Cs2NaAs (P63/mmc)

Cs2NaAs was derived from Rb2NaAs (P63/mmc; itself a constructed crystal) by replacing Rb by Cs.

How was it computed?
HSE06: hybrid DFT (our DFT code), gave the structure
r2SCAN: meta-GGA DFT (our DFT code), relaxed for itself
MACE-MPA-0: machine-learned potential, relaxed for itself

Computing times, on virtual CPUs of a shared AMD EPYC server
Method | k-points | One run
HSE06 (our DFT code) | 6×6×3 | 51 s on 4 CPUs
HSE06 (VASP) | 3×3×2 | not given
r2SCAN (our DFT code) | 6×6×3 | 32 s on 1 CPU
r2SCAN+D3(BJ) (GPAW) | 6×6×3 | not given
TASK (VASP) | 6×6×3 | not given
HSEsol (our DFT code) | 3×3×2 | 43 s on 1 CPU
G0W0@r2SCAN (VASP) | 3×3×1 | not given
evGW@r2SCAN (VASP) | 3×3×1 | not given
MACE-MPA-0 | n/a | under 1 s on 1 CPU
One run is the wall time to compute the 8-atom cell from scratch, at fixed geometry with those k-points, plus any analysis of its bands, orbitals and charges, which differs between methods. Semilocal runs correct the energies, forces and stresses of HSE06 (VASP) and HSEsol (our DFT code) for a coarse k-mesh, and a single run's time leaves them out.

Where are the atoms?
{"space_group": "P63/mmc (No. 194)", "abc_angstrom": [5.394, 5.394, 13.461], "angles": [90, 90, 120], "sites": [["Na", "2b", 0, 0, 0.25], ["As", "2c", 0.3333, 0.6667, 0.25], ["Cs", "4f", 0.6667, 0.3333, 0.1005]]}

What is known of its stability?
At 0 K, PBEsol in our DFT code finds no imaginary vibration at the zone centre.

What does the calculation predict?
Property | HSE06 | r2SCAN | MACE-MPA-0
Band gap (eV) | 0.75 | 0.67 | n/a
Formation energy (eV/atom) | −0.367 | −0.472 | −0.332
Volume per atom (Å³) | 42.40 | 40.66 | 44.50
Bulk modulus (GPa) | n/a | n/a | 9
Harmonic-mean electron mass (m_e) | n/a | 0.182 | n/a
Harmonic-mean hole mass (m_e) | n/a | 2.73 | n/a

In HSE06 the gap is indirect; the valence edge is mainly As p; the conduction edge is mainly As s, Cs s and Na s. evGW@r2SCAN tends to overestimate gaps. The self-consistent evGW@r2SCAN in the program VASP gives a band gap of 0.97 eV. TASK in the program VASP disagrees on the band gap, giving 2.05 eV. Local-orbital LDA in the program CP2K disagrees on the band gap, giving 0.09 eV.